Relaxed structures from a DFT study of interstitial H near the interface of pseudomorphic Al0.25Ga0.75N on GaN(0001)

They can include metastable forms and reference structures, such as a clean host or a free molecule. Learned potentials proposed many of the starting structures, and made any amorphous part.

A periodic cell (Al20Ga140HN160, net moment 1 μB), relaxed in r2SCAN:
321
Lattice="12.7344 0 0 0 11.0283 0 0 0 25.7721" pbc="T T T"
N 0.001 1.84 0.714
N 3.185 1.838 0.667
N 9.563 1.847 0.713
N 1.59 4.595 0.712
N 4.778 4.595 0.712
N 7.957 4.594 0.718
N 11.144 4.597 0.714
N 0 7.354 0.666
N 3.183 7.356 0.712
N 6.366 7.354 0.667
N 9.551 7.356 0.713
N 1.593 10.11 0.712
N 4.775 10.11 0.717
N 11.139 10.111 0.718
N 6.359 1.846 0.75
N 7.96 10.099 0.751
Ga 1.598 0.923 1.345
Ga 3.183 3.671 1.344
Ga 1.586 6.437 1.343
Ga 4.778 6.437 1.344
Ga 7.953 6.439 1.347
Ga 11.15 6.439 1.345
Ga 0.001 9.185 1.345
Ga 4.761 0.92 1.363
Ga 7.965 0.924 1.366
Ga 11.149 0.919 1.365
Ga 0.001 3.678 1.357
Ga 6.365 3.687 1.374
Ga 9.553 3.684 1.366
Ga 3.182 9.19 1.356
Ga 6.359 9.179 1.363
Ga 9.558 9.185 1.374
N 1.594 0.921 3.297
N 4.771 0.919 3.308
N 7.961 0.921 3.311
N 11.144 0.919 3.31
N 0 3.677 3.304
N 3.184 3.674 3.296
N 6.367 3.68 3.316
N 9.551 3.679 3.311
N 1.59 6.435 3.295
N 4.777 6.435 3.296
N 7.957 6.436 3.299
N 11.145 6.436 3.297
N 0 9.189 3.297
N 3.183 9.191 3.304
N 6.364 9.188 3.308
N 9.553 9.19 3.316
Ga 0.003 1.839 3.943
Ga 3.181 1.84 3.946
Ga 6.365 1.839 3.946
Ga 9.553 1.84 3.949
Ga 1.593 4.597 3.937
Ga 4.771 4.598 3.942
Ga 7.959 4.6 3.948
Ga 11.145 4.599 3.943
Ga 9.552 7.35 3.944
Ga 0.001 7.353 3.941
Ga 3.183 7.352 3.937
Ga 6.366 7.351 3.947
Ga 1.591 10.111 3.938
Ga 4.773 10.109 3.946
Ga 7.958 10.108 3.946
Ga 11.146 10.109 3.947
N 0 1.839 5.894
N 3.182 1.839 5.895
N 6.366 1.839 5.896
N 9.551 1.839 5.898
N 1.591 4.596 5.889
N 4.773 4.597 5.894
N 7.959 4.597 5.898
N 11.143 4.597 5.894
N -0.001 7.353 5.892
N 3.183 7.353 5.89
N 6.366 7.352 5.896
N 9.55 7.352 5.895
N 1.591 10.111 5.891
N 4.774 10.11 5.896
N 7.958 10.11 5.896
N 11.143 10.11 5.897
Ga 1.591 0.919 6.53
Ga 4.774 0.92 6.532
Ga 7.958 0.92 6.533
Ga 11.143 0.92 6.532
Ga 0 3.678 6.53
Ga 3.182 3.678 6.53
Ga 6.365 3.677 6.532
Ga 9.551 3.678 6.532
Ga 1.591 6.434 6.527
Ga 4.773 6.434 6.53
Ga 7.959 6.434 6.534
Ga 11.143 6.434 6.531
Ga 0 9.191 6.53
Ga 3.182 9.19 6.53
Ga 6.366 9.191 6.532
Ga 9.55 9.191 6.532
N 1.591 0.919 8.483
N 4.775 0.919 8.485
N 7.958 0.92 8.486
N 11.142 0.92 8.485
N -0.001 3.677 8.485
N 3.183 3.677 8.483
N 6.366 3.676 8.487
N 9.55 3.677 8.485
N 1.591 6.434 8.48
N 4.774 6.434 8.483
N 7.958 6.434 8.486
N 11.142 6.434 8.483
N -0.001 9.191 8.483
N 3.183 9.191 8.485
N 6.366 9.191 8.485
N 9.55 9.191 8.487
Ga -0.001 1.837 9.118
Ga 3.183 1.839 9.116
Ga 6.366 1.837 9.12
Ga 9.55 1.839 9.118
Ga 1.592 4.597 9.116
Ga 4.773 4.596 9.118
Ga 7.959 4.596 9.12
Ga 11.141 4.596 9.118
Ga 0 7.353 9.114
Ga 3.182 7.351 9.117
Ga 6.366 7.353 9.116
Ga 9.551 7.352 9.119
Ga 1.59 10.11 9.117
Ga 4.775 10.111 9.119
Ga 7.957 10.111 9.12
Ga 11.143 10.111 9.119
N 3.183 1.838 11.069
N 6.367 1.835 11.078
N 9.549 1.838 11.072
N 12.732 1.836 11.075
N 1.593 4.598 11.072
N 4.772 4.597 11.075
N 7.96 4.596 11.077
N 11.138 4.597 11.075
N 3.181 7.35 11.072
N -0.001 7.352 11.067
N 6.365 7.354 11.07
N 9.55 7.351 11.075
N 1.588 10.111 11.072
N 4.777 10.111 11.077
N 7.955 10.112 11.078
N 11.143 10.111 11.077
Ga 1.592 0.919 11.705
Ga 4.772 0.921 11.709
Ga 7.959 0.921 11.712
Ga 11.139 0.921 11.71
Ga -0.001 3.677 11.695
Ga 3.181 3.675 11.706
Ga 6.365 3.676 11.698
Ga 9.55 3.674 11.71
Ga 1.589 6.434 11.707
Ga 4.774 6.435 11.706
Ga 7.956 6.435 11.704
Ga 11.144 6.435 11.706
Ga 0 9.188 11.706
Ga 3.181 9.19 11.694
Ga 6.366 9.189 11.709
Ga 9.549 9.191 11.699
N 0 3.677 13.643
N 3.18 9.189 13.643
N 1.621 0.936 13.667
N 4.744 0.939 13.674
N 7.989 0.937 13.679
N 11.109 0.939 13.675
N 3.18 3.641 13.667
N 9.551 3.639 13.675
N 6.364 3.674 13.651
N 1.559 6.451 13.669
N 4.803 6.452 13.667
N 7.926 6.452 13.666
N 11.174 6.452 13.667
N 0 9.153 13.667
N 6.367 9.155 13.675
N 9.547 9.191 13.651
Ga 0.002 1.841 14.275
Al 3.178 1.841 14.263
Ga 6.366 1.838 14.284
Al 9.549 1.838 14.274
Ga 1.59 4.596 14.28
Ga 4.769 4.597 14.275
Ga 7.957 4.598 14.273
Ga 11.146 4.597 14.275
Al 6.365 7.349 14.262
Ga 9.55 7.349 14.274
Al 0 7.352 14.267
Ga 3.181 7.352 14.279
Ga 1.59 10.109 14.279
Ga 4.769 10.107 14.272
Ga 7.958 10.11 14.284
Ga 11.145 10.107 14.273
N 3.176 1.842 16.158
N 9.546 1.836 16.183
N 0.002 1.877 16.234
N 1.559 4.578 16.24
N 4.798 4.58 16.233
N 7.926 4.583 16.231
N 11.178 4.58 16.234
N 6.363 7.346 16.158
N 0 7.352 16.163
N 3.18 7.388 16.239
N 9.551 7.382 16.233
N 1.62 10.093 16.239
N 4.735 10.088 16.231
N 11.116 10.088 16.231
N 6.366 1.873 16.26
N 7.988 10.093 16.26
Ga 1.595 0.922 16.837
Ga 4.75 0.915 16.817
Ga 7.963 0.923 16.844
Ga 11.151 0.916 16.82
Al 0.001 3.677 16.835
Ga 3.179 3.67 16.838
Al 6.362 3.693 16.816
Ga 9.552 3.687 16.82
Ga 1.584 6.436 16.841
Ga 4.774 6.436 16.836
Ga 7.951 6.44 16.836
Ga 11.151 6.437 16.837
Ga 0.002 9.181 16.839
Al 3.176 9.188 16.834
Ga 6.349 9.173 16.817
Al 9.563 9.181 16.816
N 0 3.675 18.73
N 6.36 3.708 18.708
N 3.178 9.19 18.728
N 9.574 9.171 18.708
N 1.621 0.936 18.798
N 4.712 0.928 18.777
N 11.131 0.93 18.777
N 3.181 3.636 18.8
N 9.556 3.664 18.777
N 1.557 6.452 18.801
N 4.799 6.453 18.797
N 7.924 6.456 18.799
N 11.181 6.453 18.798
N 6.342 9.132 18.777
N 0.001 9.151 18.799
N 7.989 0.938 18.889
Ga 6.28 1.894 19.314
Al 9.621 1.88 19.329
Ga 7.963 10.007 19.314
Ga 0.01 1.847 19.405
Al 3.166 1.839 19.402
Ga 1.584 4.594 19.405
Ga 4.765 4.604 19.405
Ga 7.954 4.599 19.399
Ga 11.159 4.601 19.404
Al 6.356 7.338 19.401
Ga 9.559 7.343 19.404
Al 0.002 7.353 19.404
Ga 3.177 7.36 19.405
Ga 1.595 10.106 19.405
Ga 4.758 10.101 19.399
Ga 11.145 10.104 19.4
N 9.589 1.862 21.237
Ga 7.951 0.916 21.25
N 3.183 1.837 21.292
N 6.332 1.894 21.307
N 6.365 7.352 21.291
N 12.732 7.354 21.293
N 7.989 10.052 21.307
N 12.73 1.875 21.364
N 1.557 4.576 21.364
N 4.808 4.575 21.363
N 7.925 4.572 21.359
N 11.172 4.576 21.364
N 3.182 7.392 21.363
N 9.549 7.391 21.363
N 1.623 10.091 21.364
N 4.743 10.092 21.359
N 11.104 10.094 21.36
Ga 1.596 0.922 21.972
Ga 4.758 0.917 21.972
Ga 11.141 0.917 21.976
Al -0.001 3.677 21.973
Ga 3.18 3.669 21.972
Al 6.367 3.683 21.97
Ga 9.548 3.678 21.975
Ga 1.583 6.437 21.971
Ga 4.777 6.437 21.971
Ga 7.951 6.438 21.971
Ga 11.151 6.438 21.972
Ga 0 9.182 21.971
Al 3.179 9.189 21.971
Ga 6.356 9.178 21.971
Al 9.556 9.188 21.97
H 8.004 0.946 23.16
N 1.626 0.939 23.926
N 4.743 0.942 23.926
N 11.102 0.944 23.929
N 3.183 3.636 23.926
N 9.552 3.631 23.929
N -0.001 3.677 23.864
N 6.367 3.67 23.862
N 7.923 6.45 23.926
N 1.556 6.456 23.926
N 4.809 6.454 23.925
N 11.177 6.456 23.926
N 3.186 9.194 23.862
N 6.37 9.151 23.925
N 9.544 9.194 23.862
N 12.73 9.153 23.926
N 7.996 0.941 24.17
Ga 0.007 1.845 24.538
Al 3.178 1.84 24.544
Ga 1.588 4.596 24.535
Ga 4.774 4.598 24.536
Ga 7.955 4.592 24.543
Ga 11.152 4.599 24.538
Al 6.364 7.346 24.545
Al 0 7.355 24.543
Ga 3.182 7.359 24.535
Ga 9.553 7.352 24.537
Ga 1.595 10.107 24.536
Ga 4.769 10.107 24.542
Ga 11.138 10.108 24.542
Ga 6.314 1.874 24.595
Al 9.605 1.87 24.614
Ga 7.962 10.047 24.595

A periodic cell (Al20Ga140HN160, net moment 1 μB), relaxed in r2SCAN:
321
Lattice="12.7344 0 0 0 11.0283 0 0 0 25.7721" pbc="T T T"
N 0.001 1.842 0.709
N 3.179 1.84 0.664
N 6.349 1.831 0.727
N 9.565 1.831 0.684
N 1.589 4.595 0.709
N 4.775 4.596 0.708
N 7.957 4.615 0.727
N 11.144 4.596 0.708
N -0.001 7.353 0.663
N 3.181 7.354 0.709
N 6.363 7.357 0.664
N 9.551 7.359 0.709
N 1.591 10.11 0.709
N 4.768 10.107 0.709
N 7.959 10.109 0.708
N 11.142 10.107 0.709
Ga 1.595 0.923 1.335
Ga 4.754 0.916 1.341
Ga 7.961 0.917 1.345
Ga 11.151 0.915 1.343
Ga -0.001 3.678 1.346
Ga 3.181 3.672 1.334
Ga 9.554 3.677 1.345
Ga 1.585 6.436 1.334
Ga 4.778 6.438 1.334
Ga 11.146 6.439 1.334
Ga 7.952 6.454 1.342
Ga 0 9.183 1.334
Ga 3.18 9.189 1.346
Ga 6.363 9.188 1.335
Ga 9.551 9.194 1.346
Ga 6.361 3.68 1.354
N 1.591 0.921 3.291
N 4.768 0.92 3.297
N 7.959 0.92 3.297
N 11.142 0.92 3.297
N 3.182 3.675 3.291
N 6.365 3.678 3.303
N 9.55 3.676 3.297
N 12.732 3.678 3.298
N 1.588 6.435 3.29
N 4.775 6.436 3.291
N 7.955 6.44 3.297
N 11.143 6.436 3.291
N 3.181 9.191 3.298
N 6.364 9.191 3.291
N 9.549 9.193 3.299
N 12.733 9.189 3.291
Ga 0 1.839 3.932
Ga 3.18 1.84 3.935
Ga 6.363 1.838 3.93
Ga 9.55 1.839 3.934
Ga 1.591 4.597 3.928
Ga 4.771 4.598 3.93
Ga 7.958 4.599 3.93
Ga 11.142 4.598 3.931
Ga -0.001 7.353 3.932
Ga 3.181 7.352 3.928
Ga 6.364 7.355 3.934
Ga 9.55 7.354 3.931
Ga 1.589 10.111 3.929
Ga 4.773 10.11 3.931
Ga 7.956 10.109 3.932
Ga 11.143 10.109 3.932
N -0.001 1.84 5.886
N 3.181 1.84 5.888
N 6.365 1.839 5.885
N 9.549 1.839 5.887
N 1.59 4.597 5.884
N 4.773 4.597 5.885
N 7.957 4.597 5.885
N 11.141 4.597 5.886
N 3.182 7.353 5.884
N 6.365 7.354 5.887
N 9.55 7.354 5.886
N 12.733 7.354 5.886
N 1.59 10.111 5.884
N 4.774 10.11 5.886
N 7.957 10.11 5.886
N 11.141 10.11 5.886
Ga 1.589 0.92 6.523
Ga 4.773 0.92 6.522
Ga 7.957 0.92 6.522
Ga 11.141 0.92 6.522
Ga 3.181 3.678 6.522
Ga 6.365 3.678 6.521
Ga 9.549 3.678 6.521
Ga 12.733 3.678 6.522
Ga 1.59 6.434 6.521
Ga 4.772 6.435 6.522
Ga 7.957 6.435 6.522
Ga 11.141 6.435 6.522
Ga 3.181 9.191 6.521
Ga 6.365 9.192 6.523
Ga 9.549 9.192 6.523
Ga 12.733 9.192 6.522
N 1.589 0.92 8.476
N 4.773 0.92 8.476
N 7.957 0.92 8.476
N 11.141 0.92 8.476
N 3.181 3.678 8.476
N 6.365 3.678 8.478
N 9.549 3.678 8.476
N 12.732 3.678 8.478
N 1.59 6.435 8.475
N 4.773 6.435 8.476
N 7.957 6.435 8.476
N 11.14 6.435 8.476
N 3.181 9.192 8.478
N 6.365 9.192 8.477
N 9.549 9.192 8.479
N 12.732 9.192 8.476
Ga 3.182 1.84 9.111
Ga 6.365 1.838 9.113
Ga 9.549 1.84 9.111
Ga 12.732 1.838 9.113
Ga 1.591 4.597 9.114
Ga 4.772 4.597 9.113
Ga 7.958 4.597 9.113
Ga 11.14 4.597 9.113
Ga 3.182 7.352 9.113
Ga 6.365 7.354 9.111
Ga 9.549 7.352 9.114
Ga 12.733 7.354 9.111
Ga 1.589 10.111 9.114
Ga 4.774 10.111 9.113
Ga 7.956 10.112 9.114
Ga 11.142 10.111 9.113
N 3.182 1.84 11.063
N 6.365 1.837 11.068
N 9.549 1.84 11.063
N 12.732 1.837 11.069
N 1.592 4.598 11.069
N 4.771 4.598 11.068
N 7.959 4.598 11.068
N 11.138 4.598 11.069
N 3.182 7.351 11.068
N 6.365 7.354 11.063
N 9.549 7.351 11.069
N 12.733 7.354 11.063
N 1.588 10.112 11.069
N 4.776 10.112 11.069
N 7.955 10.112 11.069
N 11.143 10.112 11.069
Ga 1.591 0.921 11.707
Ga 4.772 0.922 11.707
Ga 7.959 0.922 11.707
Ga 11.139 0.922 11.707
Ga 3.182 3.676 11.707
Ga 6.365 3.678 11.696
Ga 9.549 3.676 11.707
Ga 12.732 3.678 11.696
Ga 1.588 6.436 11.707
Ga 4.775 6.436 11.707
Ga 7.955 6.436 11.707
Ga 11.142 6.436 11.707
Ga 3.181 9.192 11.696
Ga 6.365 9.19 11.707
Ga 9.549 9.192 11.696
Ga 12.732 9.19 11.707
N 6.365 3.678 13.643
N 12.732 3.678 13.643
N 3.181 9.192 13.643
N 9.549 9.192 13.642
N 1.621 0.939 13.666
N 4.742 0.938 13.666
N 7.988 0.939 13.666
N 11.11 0.938 13.666
N 3.181 3.642 13.666
N 9.549 3.642 13.666
N 1.559 6.453 13.666
N 4.804 6.453 13.666
N 7.926 6.453 13.666
N 11.172 6.453 13.666
N 6.365 9.156 13.666
N 12.732 9.156 13.666
Al 3.181 1.84 14.27
Ga 6.365 1.84 14.282
Al 9.549 1.84 14.27
Ga 12.732 1.84 14.283
Ga 1.589 4.597 14.283
Ga 4.773 4.597 14.282
Ga 7.957 4.596 14.282
Ga 11.141 4.597 14.283
Ga 3.181 7.354 14.283
Al 6.365 7.354 14.27
Ga 9.549 7.354 14.282
Al 12.733 7.354 14.27
Ga 1.59 10.111 14.283
Ga 4.773 10.111 14.283
Ga 7.957 10.111 14.283
Ga 11.14 10.111 14.283
N 3.181 1.839 16.163
N 9.549 1.839 16.163
N 6.365 1.875 16.238
N 12.733 1.875 16.238
N 1.559 4.579 16.238
N 4.804 4.579 16.238
N 7.926 4.579 16.238
N 11.172 4.579 16.238
N 3.181 7.39 16.239
N 6.365 7.354 16.162
N 9.549 7.39 16.238
N 12.733 7.354 16.163
N 1.621 10.093 16.239
N 4.742 10.093 16.238
N 7.988 10.092 16.238
N 11.11 10.093 16.238
Ga 1.596 0.924 16.844
Ga 4.766 0.924 16.843
Ga 7.963 0.924 16.842
Ga 11.135 0.924 16.842
Ga 3.181 3.67 16.842
Al 6.365 3.678 16.837
Ga 9.549 3.671 16.841
Al 12.733 3.677 16.838
Ga 1.584 6.438 16.843
Ga 4.779 6.439 16.842
Ga 7.951 6.439 16.842
Ga 11.147 6.439 16.842
Al 3.181 9.192 16.84
Ga 6.364 9.184 16.842
Al 9.549 9.191 16.838
Ga 12.732 9.185 16.844
N -0.001 3.677 18.729
N 6.364 3.678 18.728
N 3.181 9.192 18.731
N 9.55 9.191 18.729
N 1.622 0.94 18.8
N 4.739 0.939 18.799
N 7.99 0.939 18.798
N 11.108 0.939 18.798
N 3.18 3.639 18.798
N 9.549 3.64 18.797
N 1.557 6.454 18.8
N 4.806 6.455 18.798
N 7.924 6.455 18.798
N 11.174 6.455 18.798
N 6.364 9.153 18.798
N 12.732 9.154 18.8
Al 3.181 1.84 19.404
Ga 6.364 1.846 19.401
Al 9.549 1.839 19.399
Ga 12.732 1.846 19.406
Ga 1.584 4.594 19.405
Ga 4.777 4.595 19.401
Ga 7.951 4.594 19.4
Ga 11.149 4.595 19.4
Ga 3.181 7.361 19.405
Al 6.365 7.353 19.403
Ga 9.549 7.36 19.404
Al 12.733 7.355 19.404
Ga 1.595 10.108 19.406
Ga 4.767 10.107 19.405
Ga 7.963 10.105 19.4
Ga 11.134 10.108 19.406
N 3.182 1.84 21.293
N 9.549 1.839 21.287
N -0.001 7.356 21.293
N 6.365 7.352 21.292
N 6.364 1.877 21.357
N 12.731 1.878 21.364
N 1.557 4.579 21.362
N 4.802 4.58 21.356
N 7.924 4.578 21.357
N 11.179 4.581 21.355
N 3.181 7.393 21.363
N 9.549 7.39 21.362
N 1.623 10.093 21.363
N 4.741 10.092 21.363
N 7.99 10.085 21.355
N 11.107 10.093 21.364
Ga 1.596 0.925 21.968
Ga 4.768 0.925 21.968
Ga 7.963 0.919 21.952
Ga 11.131 0.926 21.971
Al -0.001 3.678 21.967
Ga 3.181 3.671 21.967
Al 6.361 3.68 21.956
Ga 9.553 3.673 21.952
Ga 1.583 6.439 21.967
Ga 4.779 6.439 21.967
Ga 7.95 6.436 21.968
Ga 11.148 6.439 21.966
Al 3.181 9.193 21.969
Ga 6.365 9.182 21.966
Al 9.549 9.19 21.967
Ga 12.732 9.186 21.968
N 6.346 3.688 23.842
N 1.623 0.942 23.925
N 4.74 0.942 23.926
N 7.991 0.911 23.899
N 11.097 0.945 23.928
N 3.179 3.638 23.924
N 0.002 3.678 23.86
N 9.574 3.652 23.899
N 1.555 6.456 23.924
N 4.805 6.457 23.924
N 7.922 6.451 23.926
N 11.179 6.459 23.924
N 6.362 9.146 23.924
N 3.181 9.194 23.862
N 9.55 9.186 23.861
N 12.732 9.155 23.925
Al 3.182 1.84 24.536
Ga 6.373 1.847 24.524
Al 9.531 1.85 24.536
Ga 12.728 1.845 24.527
Ga 1.587 4.595 24.527
Ga 4.771 4.597 24.525
Ga 7.954 4.585 24.524
Ga 11.154 4.6 24.524
Al -0.001 7.357 24.536
Ga 3.181 7.36 24.527
Al 6.364 7.35 24.537
Ga 9.55 7.354 24.528
Ga 1.593 10.111 24.528
Ga 4.77 10.109 24.527
Ga 7.96 10.097 24.524
Ga 11.134 10.112 24.527
H 7.986 2.741 25.364

A periodic cell (Al20Ga140HN160, charge +1), relaxed in r2SCAN:
321
Lattice="12.7344 0 0 0 11.0283 0 0 0 25.7721" pbc="T T T"
N 0.002 1.845 0.712
N 3.182 1.842 0.666
N 6.354 1.845 0.743
N 9.564 1.844 0.689
N 1.59 4.598 0.709
N 4.778 4.6 0.708
N 7.957 4.599 0.715
N 11.143 4.602 0.709
N -0.001 7.356 0.663
N 3.182 7.357 0.708
N 6.368 7.364 0.66
N 9.548 7.366 0.705
N 1.592 10.112 0.709
N 4.77 10.114 0.711
N 7.959 10.135 0.689
N 11.143 10.114 0.711
Ga 1.596 0.924 1.346
Ga 3.181 3.676 1.343
Ga 1.585 6.439 1.341
Ga 4.778 6.444 1.341
Ga 7.953 6.446 1.343
Ga 11.148 6.445 1.341
Ga 0.003 9.184 1.343
Ga 6.358 9.192 1.344
Ga 4.749 0.918 1.367
Ga 7.967 0.939 1.352
Ga 11.154 0.921 1.361
Ga 0.001 3.683 1.355
Ga 6.363 3.696 1.37
Ga 9.555 3.687 1.355
Ga 3.177 9.19 1.355
Ga 9.558 9.199 1.354
N 1.593 0.924 3.295
N 4.77 0.923 3.306
N 7.96 0.926 3.293
N 11.142 0.923 3.303
N 3.184 3.678 3.293
N 6.366 3.682 3.308
N 9.55 3.68 3.299
N 12.733 3.681 3.301
N 1.589 6.438 3.292
N 4.777 6.44 3.291
N 7.956 6.44 3.291
N 11.142 6.44 3.291
N -0.001 9.192 3.293
N 3.183 9.194 3.3
N 6.369 9.196 3.289
N 9.547 9.198 3.295
Ga 0.002 1.843 3.942
Ga 3.179 1.844 3.947
Ga 6.365 1.843 3.942
Ga 9.552 1.844 3.945
Ga 1.592 4.6 3.937
Ga 4.771 4.602 3.94
Ga 7.96 4.603 3.942
Ga 11.143 4.602 3.939
Ga 0 7.356 3.94
Ga 3.182 7.354 3.936
Ga 6.367 7.357 3.939
Ga 9.55 7.357 3.936
Ga 1.59 10.113 3.938
Ga 4.774 10.11 3.942
Ga 7.957 10.116 3.941
Ga 11.144 10.112 3.941
N 0 1.841 5.89
N 3.182 1.842 5.893
N 6.367 1.841 5.89
N 9.55 1.841 5.891
N 1.591 4.598 5.887
N 4.774 4.599 5.889
N 7.959 4.6 5.89
N 11.142 4.599 5.888
N -0.001 7.355 5.888
N 3.183 7.355 5.887
N 6.367 7.356 5.888
N 9.55 7.356 5.886
N 1.591 10.112 5.888
N 4.775 10.111 5.89
N 7.958 10.113 5.888
N 11.142 10.112 5.889
Ga 1.59 0.921 6.531
Ga 4.774 0.921 6.53
Ga 7.958 0.922 6.532
Ga 11.142 0.922 6.53
Ga 0 3.68 6.53
Ga 3.182 3.68 6.531
Ga 6.366 3.68 6.53
Ga 9.55 3.68 6.53
Ga 1.591 6.436 6.528
Ga 4.774 6.437 6.529
Ga 7.959 6.437 6.53
Ga 11.141 6.437 6.529
Ga -0.001 9.193 6.529
Ga 3.182 9.192 6.53
Ga 6.367 9.193 6.531
Ga 9.55 9.193 6.53
N 1.591 0.92 8.481
N 4.775 0.92 8.481
N 7.958 0.92 8.481
N 11.142 0.92 8.48
N -0.001 3.678 8.483
N 3.183 3.678 8.481
N 6.366 3.678 8.483
N 9.55 3.678 8.481
N 1.591 6.435 8.479
N 4.774 6.435 8.48
N 7.958 6.435 8.48
N 11.141 6.435 8.479
N -0.001 9.192 8.48
N 3.183 9.192 8.482
N 6.367 9.192 8.481
N 9.549 9.192 8.483
Ga -0.001 1.838 9.119
Ga 3.183 1.84 9.117
Ga 6.366 1.838 9.12
Ga 9.55 1.84 9.118
Ga 1.592 4.598 9.119
Ga 4.773 4.598 9.12
Ga 7.959 4.597 9.119
Ga 11.141 4.598 9.119
Ga -0.001 7.353 9.116
Ga 3.183 7.352 9.119
Ga 6.366 7.354 9.118
Ga 9.55 7.352 9.12
Ga 1.59 10.111 9.119
Ga 4.776 10.111 9.12
Ga 7.957 10.111 9.121
Ga 11.143 10.111 9.12
N -0.001 1.835 11.073
N 3.183 1.838 11.069
N 6.367 1.835 11.074
N 9.55 1.838 11.069
N 1.593 4.596 11.073
N 4.772 4.596 11.074
N 7.96 4.596 11.074
N 11.139 4.596 11.073
N 3.183 7.349 11.073
N 9.55 7.35 11.074
N -0.001 7.352 11.068
N 6.366 7.352 11.069
N 1.589 10.11 11.073
N 4.777 10.11 11.074
N 7.956 10.111 11.075
N 11.144 10.11 11.074
Ga 1.592 0.92 11.71
Ga 4.773 0.92 11.711
Ga 7.96 0.92 11.712
Ga 11.14 0.92 11.711
Ga -0.001 3.676 11.7
Ga 3.183 3.674 11.711
Ga 6.366 3.676 11.7
Ga 9.55 3.674 11.711
Ga 1.589 6.434 11.711
Ga 4.776 6.434 11.711
Ga 7.957 6.434 11.711
Ga 11.143 6.434 11.71
Ga -0.001 9.188 11.71
Ga 3.182 9.19 11.699
Ga 6.366 9.188 11.711
Ga 9.55 9.19 11.7
N -0.001 3.675 13.647
N 6.366 3.674 13.649
N 3.182 9.188 13.647
N 9.549 9.188 13.649
N 1.622 0.935 13.67
N 4.744 0.935 13.672
N 7.989 0.935 13.673
N 11.111 0.935 13.672
N 3.182 3.639 13.671
N 9.55 3.638 13.672
N 1.56 6.449 13.671
N 4.805 6.449 13.671
N 7.927 6.449 13.671
N 11.173 6.449 13.671
N -0.001 9.152 13.67
N 6.366 9.152 13.672
Ga 0 1.837 14.283
Al 3.182 1.837 14.271
Ga 6.366 1.837 14.284
Al 9.55 1.836 14.272
Ga 1.591 4.593 14.283
Ga 4.774 4.593 14.283
Ga 7.958 4.593 14.283
Ga 11.142 4.593 14.283
Al 6.366 7.349 14.271
Ga 9.55 7.349 14.283
Al -0.001 7.35 14.271
Ga 3.182 7.35 14.283
Ga 1.591 10.107 14.283
Ga 4.773 10.107 14.282
Ga 7.958 10.107 14.284
Ga 11.142 10.107 14.282
N 3.182 1.835 16.167
N 9.55 1.835 16.17
N 0 1.871 16.241
N 6.366 1.87 16.246
N 1.56 4.574 16.242
N 4.805 4.574 16.243
N 7.927 4.574 16.243
N 11.173 4.574 16.242
N -0.001 7.349 16.167
N 6.366 7.347 16.167
N 3.183 7.385 16.242
N 9.55 7.383 16.242
N 1.622 10.089 16.242
N 4.742 10.088 16.241
N 7.989 10.087 16.246
N 11.112 10.088 16.241
Ga 1.597 0.919 16.84
Ga 4.766 0.918 16.837
Ga 7.964 0.919 16.839
Ga 11.139 0.918 16.837
Al 0 3.673 16.837
Ga 3.182 3.666 16.841
Al 6.365 3.675 16.836
Ga 9.551 3.668 16.839
Ga 1.585 6.433 16.841
Ga 4.779 6.433 16.84
Ga 7.952 6.433 16.841
Ga 11.149 6.433 16.84
Ga 0 9.18 16.84
Al 3.181 9.186 16.837
Ga 6.362 9.177 16.835
Al 9.553 9.184 16.833
N 0 3.672 18.733
N 6.365 3.675 18.733
N 3.181 9.186 18.732
N 9.555 9.181 18.729
N 1.624 0.934 18.802
N 4.738 0.933 18.8
N 7.992 0.931 18.81
N 11.113 0.932 18.798
N 3.182 3.634 18.802
N 9.551 3.636 18.802
N 1.558 6.448 18.802
N 4.805 6.447 18.802
N 7.925 6.446 18.805
N 11.176 6.448 18.803
N 0 9.148 18.802
N 6.36 9.142 18.798
Ga 0.002 1.842 19.399
Al 3.18 1.835 19.4
Ga 6.356 1.844 19.383
Al 9.561 1.837 19.385
Ga 1.585 4.589 19.401
Ga 4.776 4.589 19.4
Ga 7.953 4.587 19.401
Ga 11.151 4.589 19.399
Al 0.001 7.348 19.4
Al 6.364 7.342 19.398
Ga 9.552 7.349 19.399
Ga 3.181 7.354 19.4
Ga 1.596 10.102 19.4
Ga 4.764 10.101 19.396
Ga 7.963 10.084 19.369
Ga 11.14 10.102 19.397
N 3.183 1.835 21.294
N 9.557 1.831 21.284
N 0 7.349 21.293
N 6.365 7.343 21.294
N 7.989 10.055 21.345
N 0 1.874 21.363
N 6.367 1.865 21.358
N 1.558 4.573 21.364
N 4.806 4.57 21.365
N 7.925 4.566 21.37
N 11.176 4.572 21.364
N 3.182 7.386 21.363
N 9.551 7.383 21.365
N 1.623 10.087 21.363
N 4.739 10.086 21.362
N 11.109 10.087 21.363
Ga 7.968 0.875 21.813
Ga 6.353 9.169 21.948
Ga 1.597 0.918 21.962
Ga 4.761 0.916 21.957
Ga 11.145 0.917 21.961
Al 0.002 3.674 21.967
Ga 3.178 3.666 21.965
Al 6.359 3.673 21.959
Ga 9.559 3.669 21.958
Ga 1.584 6.433 21.964
Ga 4.775 6.431 21.961
Ga 7.952 6.43 21.963
Ga 11.152 6.434 21.961
Ga 0.002 9.178 21.962
Al 3.178 9.185 21.964
Al 9.559 9.18 21.953
H 7.941 2.054 23.544
N 1.624 0.935 23.921
N 4.71 0.928 23.922
N 11.133 0.933 23.925
N 8.006 1.079 23.879
N 3.183 3.636 23.926
N 9.553 3.629 23.929
N -0.001 3.678 23.863
N 6.367 3.661 23.867
N 1.555 6.453 23.923
N 4.809 6.458 23.921
N 7.922 6.456 23.924
N 11.174 6.462 23.922
N 12.733 9.148 23.922
N 3.179 9.187 23.859
N 6.363 9.166 23.915
N 9.545 9.216 23.854
Ga 0.019 1.848 24.534
Al 3.158 1.841 24.542
Ga 1.587 4.598 24.531
Ga 4.769 4.606 24.53
Ga 7.956 4.601 24.543
Ga 11.155 4.606 24.531
Al 6.361 7.348 24.537
Al 0.002 7.353 24.539
Ga 3.177 7.355 24.53
Ga 9.552 7.353 24.529
Ga 7.956 10.022 24.549
Ga 1.592 10.105 24.531
Ga 4.75 10.101 24.538
Ga 11.155 10.107 24.536
Ga 6.221 1.869 24.613
Al 9.664 1.861 24.599
